Relaxed structures: TaN on ZnSe(110)

The contact is strained to fit the semiconductor's face, in one or more orientations, and the learned potential PET-MAD chose the terminations. DFT then relaxed each cell, with the semiconductor's middle held.

A periodic cell with two interfaces (N66Se61Ta56Zn60), relaxed in r2SCAN:
243
Lattice="8.0145 0 0 0 11.3342 0 -0.6674 2.5703 48.727" pbc="T T T"
Zn 2.004 2.834 0
Zn 6.011 2.834 0
Se 0 4.25 0
Se 4.007 4.25 0
Zn 2.004 8.501 0
Zn 6.011 8.501 0
Se 0 9.917 0
Se 4.007 9.917 0
Se 2.004 1.417 2.004
Se 6.011 1.417 2.004
Zn 0 5.667 2.004
Zn 4.007 5.667 2.004
Se 2.004 7.084 2.004
Se 6.011 7.084 2.004
Zn 0 11.334 2.004
Zn 4.007 11.334 2.004
Zn 2.004 2.834 4.007
Zn 6.011 2.834 4.007
Se 0 4.25 4.007
Se 4.007 4.25 4.007
Zn 2.004 8.501 4.007
Zn 6.011 8.501 4.007
Se 0 9.917 4.007
Se 4.007 9.917 4.007
Se 2.004 1.417 6.011
Se 6.011 1.417 6.011
Zn 0 5.667 6.011
Zn 4.007 5.667 6.011
Se 2.004 7.084 6.011
Se 6.011 7.084 6.011
Zn 0 11.334 6.011
Zn 4.007 11.334 6.011
Zn 2 2.834 8.045
Zn 6.011 2.833 8.046
Se -0.002 4.248 7.995
Se 4.006 4.245 7.995
Zn 2.002 8.494 8.049
Zn 6.009 8.495 8.048
Se -0.001 9.912 7.99
Se 4.005 9.911 7.986
Se 2.002 1.438 10.041
Se 6.007 1.436 10.042
Zn -0.003 5.663 10.016
Zn 4.005 5.657 10.011
Se 2.001 7.08 10.032
Se 6.008 7.082 10.029
Zn -0.003 11.349 9.984
Zn 4.004 11.346 9.981
Se 4.002 9.871 11.937
Se 4.002 4.248 12.023
Se -0.004 4.276 12.018
Se -0.005 9.896 11.959
Zn 1.978 2.839 12.138
Zn 6.028 2.839 12.138
Zn 1.984 8.457 12.122
Zn 6.02 8.457 12.119
Zn -0.004 11.72 13.517
Zn 4.002 11.691 13.48
Zn 4.002 6.103 13.577
Zn -0.01 5.895 13.893
Se 2.013 1.474 14.156
Se 5.991 1.472 14.153
Se 1.998 7.219 14.182
Se 6.002 7.224 14.181
Se -0.018 4.222 15.813
Ta -0.1 4.459 18.136
N 7.443 6.198 18.826
N 6.768 3.068 18.899
N 1.679 4.134 18.927
N 2.31 7.162 18.909
N 0.995 1.099 19.005
N 5.243 8.305 18.978
N 0.207 9.296 18.985
N 3.113 10.345 19.006
N 3.873 2.157 19.14
N 4.544 5.177 19.062
N 6.016 11.416 19.056
Ta 3.437 8.472 19.713
Ta 2.785 5.467 19.832
Ta 6.414 9.545 19.834
Ta 4.224 11.65 19.846
Ta 2.028 2.409 19.909
Ta 5.137 3.513 19.875
Ta 0.47 7.444 19.901
Ta 1.262 10.617 19.9
Ta 7.196 1.357 20.017
Ta 5.824 6.551 20.146
N 3.988 6.996 21.191
N 1.98 8.983 21.212
N 7.678 10.973 21.206
N 0.51 2.762 21.337
N 6.212 4.819 21.297
N 7.083 8.137 21.328
N 4.889 10.181 21.344
N 5.607 1.925 21.372
N 3.388 3.988 21.402
N 1.287 6.04 21.401
N 2.748 12.227 21.358
Ta 7.423 6.281 22.436
Ta 5.298 8.32 22.483
Ta 6.935 3.385 22.579
Ta 1.559 4.193 22.628
Ta 0.389 9.557 22.602
Ta 3.03 10.387 22.557
Ta 6.215 11.547 22.63
Ta 0.896 12.299 22.553
Ta 3.982 2.28 22.726
Ta 4.579 5.468 22.674
Ta 2.501 7.379 22.658
N 2.152 2.412 23.708
N 0.62 7.671 23.708
N 6.536 9.67 23.745
N 4.333 11.731 23.762
N 7.351 1.701 23.922
N 5.119 3.685 23.885
N 2.77 5.56 23.872
N 5.931 6.869 23.929
N 3.776 8.905 23.925
N -0.007 4.818 23.989
N 1.514 10.898 24.081
Ta 4.019 7.044 25.028
Ta 5.51 1.842 25.097
Ta 0.636 3.022 25.109
Ta 3.259 3.827 25.091
Ta 6.217 5.059 25.075
Ta 1.911 9.027 25.066
Ta 7.605 11.191 25.094
Ta 1.263 6.269 25.243
Ta 5.031 10.222 25.214
Ta 2.778 12.33 25.218
Ta 7.152 8.158 25.26
N 3.112 10.472 26.218
N 6.78 3.31 26.287
N 5.237 8.382 26.287
N 0.886 12.531 26.277
N 4.591 5.341 26.402
N 7.496 6.255 26.423
N 1.775 4.48 26.484
N 0.36 9.678 26.513
N 4.004 2.464 26.595
N 2.551 7.532 26.585
N 6.143 11.761 26.599
Ta 0.653 7.796 27.566
Ta 6.46 9.865 27.602
Ta 2.065 2.624 27.694
Ta -0.001 4.514 27.728
Ta 5.904 6.9 27.689
Ta 3.733 9.075 27.717
Ta 1.612 11.051 27.718
Ta 4.257 11.904 27.658
Ta 7.449 1.755 27.786
Ta 5.276 3.774 27.86
Ta 3.127 5.817 27.883
N 5.599 1.884 28.938
N 3.349 3.905 28.913
N 1.218 6.163 28.942
N 1.926 9.183 28.923
N -0.257 11.221 28.913
N 6.516 5.341 29.032
N 4.252 7.387 28.997
N 7.053 8.252 28.958
N 4.92 10.349 29.067
N 0.586 3.032 29.236
N 2.693 12.4 29.151
Ta 4.697 5.533 30.221
Ta 4.056 2.48 30.328
Ta 6.756 3.486 30.313
Ta 1.842 4.539 30.339
Ta 2.58 7.372 30.368
Ta 0.419 9.683 30.391
Ta 6.252 11.77 30.425
Ta -0.334 6.485 30.518
Ta 5.439 8.563 30.46
Ta 3.333 10.707 30.458
Ta 1.245 1.636 30.659
N 6.64 9.95 31.241
N 7.375 1.703 31.346
N 0.071 4.795 31.318
N 5.909 6.885 31.311
N 0.789 7.938 31.25
N 3.666 8.949 31.263
N 1.502 11.025 31.262
N 4.457 12.029 31.328
N 5.221 3.846 31.538
N 3.019 5.898 31.643
N 2.349 2.839 31.701
Ta 3.546 4.226 32.509
Se 1.318 9.769 34.509
Se 5.354 9.782 34.499
Se 1.469 4.102 34.575
Se 5.254 4.028 34.674
Zn 7.409 2.873 34.883
Zn 7.339 8.614 35.078
Zn 3.341 8.668 35.064
Zn 3.297 2.795 35.394
Zn 1.285 10.98 36.596
Zn 5.399 10.996 36.585
Se 7.358 12.528 36.62
Zn 1.371 5.434 36.678
Zn 5.304 5.448 36.741
Se 7.345 6.791 36.668
Se 3.338 6.871 36.69
Se 3.338 12.346 36.864
Zn 7.355 2.57 38.69
Se 1.345 3.999 38.676
Se 5.339 3.987 38.7
Zn 7.347 8.205 38.726
Zn 3.342 8.274 38.738
Se 1.311 9.654 38.684
Se 5.371 9.661 38.674
Zn 3.336 2.561 38.802
Zn 1.341 5.397 40.726
Zn 5.341 5.4 40.734
Se 3.341 6.822 40.697
Se 7.348 6.803 40.707
Zn 1.32 11.054 40.718
Zn 5.361 11.054 40.715
Se 3.34 12.456 40.74
Se 7.349 12.496 40.681
Zn 3.34 2.57 42.716
Zn 7.347 2.57 42.716
Se 1.336 3.987 42.716
Se 5.343 3.987 42.716
Zn 3.34 8.237 42.716
Zn 7.347 8.237 42.716
Se 1.336 9.654 42.716
Se 5.343 9.654 42.716
Zn 1.336 5.404 44.72
Zn 5.343 5.404 44.72
Se 3.34 6.821 44.72
Se 7.347 6.821 44.72
Zn 1.336 11.071 44.72
Zn 5.343 11.071 44.72
Se 3.34 12.488 44.72
Se 7.347 12.488 44.72
Zn 3.34 2.57 46.723
Zn 7.347 2.57 46.723
Se 1.336 3.987 46.723
Se 5.343 3.987 46.723
Zn 3.34 8.237 46.723
Zn 7.347 8.237 46.723
Se 1.336 9.654 46.723
Se 5.343 9.654 46.723

A periodic cell with two interfaces (N72Se70Ta69Zn66), relaxed in r2SCAN:
277
Lattice="-8.0145 5.6671 0 -4.0073 -11.3342 0 -3.351 -1.2085 42.2272" pbc="T T T"
Zn -6.011 -8.501 0
Se -8.014 -7.084 0
Se -4.007 -7.084 0
Zn -10.018 -2.834 0
Zn -6.011 -2.834 0
Zn -2.004 -2.834 0
Se -8.014 -1.417 0
Se -4.007 -1.417 0
Zn -6.011 2.834 0
Se -8.014 4.25 0
Se -6.011 -9.918 2.004
Zn -12.022 -5.667 2.004
Zn -8.014 -5.667 2.004
Zn -4.007 -5.667 2.004
Se -10.018 -4.25 2.004
Se -6.011 -4.25 2.004
Se -2.004 -4.25 2.004
Zn -8.014 0 2.004
Zn -4.007 0 2.004
Se -6.011 1.417 2.004
Zn -6.011 -8.501 4.007
Se -8.014 -7.084 4.007
Se -4.007 -7.084 4.007
Zn -10.018 -2.834 4.007
Zn -6.011 -2.834 4.007
Zn -2.004 -2.834 4.007
Se -8.014 -1.417 4.007
Se -4.007 -1.417 4.007
Zn -6.011 2.834 4.007
Se -8.014 4.25 4.007
Se -6.011 -9.918 6.011
Zn -12.022 -5.667 6.011
Zn -8.014 -5.667 6.011
Zn -4.007 -5.667 6.011
Se -10.018 -4.25 6.011
Se -6.011 -4.25 6.011
Se -2.004 -4.25 6.011
Zn -8.014 0 6.011
Zn -4.007 0 6.011
Se -6.011 1.417 6.011
Zn -5.982 -2.764 7.917
Se -8.016 -7.078 8.016
Se -4.022 -7.111 7.988
Zn -1.978 -2.81 7.965
Se -8.032 -1.444 8.013
Se -3.979 -1.389 8.02
Se -8.004 4.261 8.04
Zn -6.025 -8.555 8.1
Zn -10.063 -2.917 8.097
Zn -6.004 2.798 8.089
Zn -4.001 0.282 9.829
Zn -12.065 -5.454 9.895
Zn -8.146 -5.486 9.866
Se -5.963 -4.257 9.867
Zn -7.816 0.097 9.879
Se -9.994 1.285 9.908
Zn -4.006 -5.749 10.009
Se -6.025 -9.791 10.184
Se -10.074 -4.124 10.179
Se -5.986 1.569 10.182
Zn -2.004 -2.555 11.362
Zn -5.95 -2.463 11.364
Se -3.945 -1.305 11.933
Se -4.073 -7.22 11.961
Se -7.859 -6.545 12.062
Se -8.069 4.135 12.098
Se -7.806 -1.312 12.174
Ta -5.819 -6.611 13.719
N -9.823 -3.722 14.325
N -6.585 -4.746 14.383
N -4.846 1.046 14.426
N -4.887 -8.415 14.512
Ta -8.563 -5.604 14.494
N -3.995 -5.618 14.517
Ta -7.893 -2.935 14.528
Ta -10.968 -1.667 14.537
Ta -8.962 3.648 14.524
N -5.696 -11.35 14.583
N -7.515 -7.514 14.627
N -10.614 -6.586 14.579
Ta -11.582 -4.769 14.647
N -2.796 -2.8 14.578
N -5.842 -1.797 14.631
Ta -3.758 -0.762 14.559
Ta -7.135 -0.039 14.579
N -7.634 1.962 14.643
Ta -6.762 -9.496 14.718
Ta -9.59 -8.382 14.727
Ta -4.722 -3.703 14.687
N -8.904 -0.933 14.736
Ta -4.62 -8.344 16.595
Ta -3.776 -5.694 16.61
Ta -6.735 -4.607 16.597
Ta -9.874 -3.791 16.585
N -8.578 3.842 16.624
Ta -7.828 -7.614 16.728
Ta -10.672 -6.416 16.692
N -7.972 -2.785 16.675
Ta -5.931 -1.976 16.746
N -3.948 -0.96 16.661
N -6.637 0.076 16.686
Ta -4.679 1.077 16.67
Ta -5.848 -11.438 16.818
N -6.548 -9.391 16.76
N -8.665 -5.608 16.78
N -11.948 -4.682 16.811
N -4.652 -3.722 16.796
Ta -2.66 -2.753 16.775
Ta -8.757 -0.766 16.842
N -9.924 0.988 16.755
Ta -7.888 1.846 16.779
N -9.909 -8.455 16.882
N -5.769 -6.549 16.886
N -10.648 -1.827 16.923
N -4.872 -8.48 18.849
N -9.652 -3.684 18.84
Ta -3.693 -0.776 18.816
Ta -8.863 3.757 18.823
Ta -6.883 -9.472 18.92
N -7.671 -7.466 18.948
N -10.921 -6.59 18.915
N -3.662 -5.611 18.93
N -6.908 -4.708 18.887
Ta -7.7 -2.696 18.906
N -5.598 -1.826 18.875
Ta -6.876 -0.066 18.86
N -4.94 0.977 18.916
Ta -8.895 -5.662 19.024
Ta -9.711 1.051 18.951
N -5.646 -11.256 19.085
Ta -5.675 -6.501 19.077
Ta -11.686 -4.586 19.071
Ta -4.875 -3.842 19.136
N -2.892 -2.788 19.053
Ta -10.842 -1.915 19.14
N -7.679 1.943 19.112
Ta -9.74 -8.387 19.176
N -8.896 -0.915 19.18
Ta -5.847 -1.92 21.031
N -3.908 -0.9 21.009
N -8.707 3.852 21.047
N -6.642 -9.341 21.081
Ta -4.7 -8.354 21.075
Ta -7.943 -7.581 21.136
Ta -10.728 -6.537 21.114
Ta -6.659 -4.603 21.119
Ta -9.863 -3.763 21.056
N -6.674 0.065 21.078
N -9.923 0.962 21.134
Ta -4.705 1.089 21.129
N -5.98 -6.609 21.241
Ta -3.858 -5.713 21.178
N -8.669 -5.567 21.182
N -7.877 -2.802 21.175
Ta -5.897 -11.355 21.346
N -11.899 -4.692 21.26
N -4.637 -3.703 21.309
Ta -2.713 -2.69 21.272
Ta -7.869 1.868 21.34
N -9.941 -8.494 21.427
N -10.663 -1.82 21.381
Ta -8.7 -0.817 21.402
Ta -6.881 -9.454 23.333
N -4.859 -8.497 23.302
N -7.725 -7.468 23.322
N -6.91 -4.732 23.331
N -9.658 -3.669 23.345
N -5.722 -1.817 23.252
Ta -9.774 1.183 23.35
N -10.952 -6.583 23.377
Ta -5.636 -6.575 23.441
Ta -8.926 -5.713 23.388
N -3.713 -5.522 23.435
Ta -3.707 -0.827 23.355
Ta -6.893 -0.07 23.382
N -4.905 0.956 23.415
Ta -8.873 3.745 23.39
N -5.627 -11.234 23.466
Ta -11.689 -4.543 23.542
N -2.964 -2.765 23.466
Ta -7.716 -2.724 23.535
N -8.969 -0.874 23.541
Ta -4.944 -3.713 23.568
Ta -10.942 -1.883 23.612
N -7.685 1.946 23.571
Ta -9.745 -8.423 23.666
N -8.72 -5.59 25.443
N -5.942 -6.535 25.459
N -3.63 -0.811 25.471
N -6.814 0.017 25.547
N -9.851 1.089 25.471
N -6.902 -9.466 25.581
Ta -7.853 -7.66 25.593
Ta -10.682 -6.678 25.574
Ta -3.988 -5.934 25.612
Ta -13.687 -5.424 25.577
N -11.773 -4.75 25.647
Ta -6.678 -4.458 25.568
Ta -9.978 -3.779 25.565
Ta -2.986 -2.823 25.63
Ta -8.639 -0.88 25.596
N -8.835 3.874 25.599
N -4.718 -3.782 25.68
N -7.907 -2.793 25.726
Ta -4.944 0.861 25.677
Ta -7.745 2.038 25.659
N -10.69 -1.822 25.806
N -9.744 -8.558 26.016
Se -5.574 -5.331 28.032
Se -8.698 0.531 28.001
Zn -7.485 -6.892 28.136
Se -9.626 -5.196 28.143
Zn -3.149 -1.845 28.126
Se -4.941 0.103 28.235
Se -13.575 -5.532 28.276
Zn -11.493 -6.489 28.799
Zn -7.011 -0.918 28.777
Se -11.438 -2.386 30.008
Zn -5.343 -4.165 30.14
Zn -9.219 -9.709 30.181
Se -7.369 -8.186 30.219
Zn -13.329 -3.853 30.188
Se -11.294 -8.327 30.281
Zn -9.603 -3.861 30.284
Se -3.327 -2.79 30.342
Se -7.358 -2.717 30.258
Zn -9.301 1.581 30.278
Se -13.362 -5.419 32.147
Zn -11.407 -1.277 32.137
Zn -7.377 -6.827 32.249
Se -5.363 -5.467 32.221
Se -9.384 -5.402 32.196
Zn -3.31 -1.212 32.223
Se -9.339 0.128 32.221
Se -5.335 0.185 32.178
Zn -11.361 -6.841 32.278
Zn -7.326 -1.263 32.252
Zn -9.355 -9.725 34.201
Se -11.364 -8.306 34.221
Se -7.367 -8.295 34.212
Zn -13.366 -4.048 34.201
Zn -9.382 -4.027 34.23
Zn -5.334 -4.05 34.212
Se -11.377 -2.614 34.205
Se -7.347 -2.649 34.243
Se -3.334 -2.629 34.223
Zn -9.361 1.601 34.198
Zn -11.365 -6.876 36.216
Zn -7.358 -6.876 36.216
Se -13.369 -5.459 36.216
Se -9.362 -5.459 36.216
Se -5.355 -5.459 36.216
Zn -11.365 -1.208 36.216
Zn -7.358 -1.208 36.216
Zn -3.351 -1.208 36.216
Se -9.362 0.208 36.216
Se -5.355 0.208 36.216
Zn -9.362 -9.709 38.22
Se -11.365 -8.292 38.22
Se -7.358 -8.292 38.22
Zn -13.369 -4.042 38.22
Zn -9.362 -4.042 38.22
Zn -5.355 -4.042 38.22
Se -11.365 -2.625 38.22
Se -7.358 -2.625 38.22
Zn -9.362 1.625 38.22
Se -11.365 3.042 38.22
Zn -11.365 -6.876 40.224
Zn -7.358 -6.876 40.224
Se -13.369 -5.459 40.224
Se -9.362 -5.459 40.224
Se -5.355 -5.459 40.224
Zn -11.365 -1.209 40.224
Zn -7.358 -1.208 40.224
Zn -3.351 -1.208 40.224
Se -9.362 0.208 40.224
Se -5.355 0.208 40.224
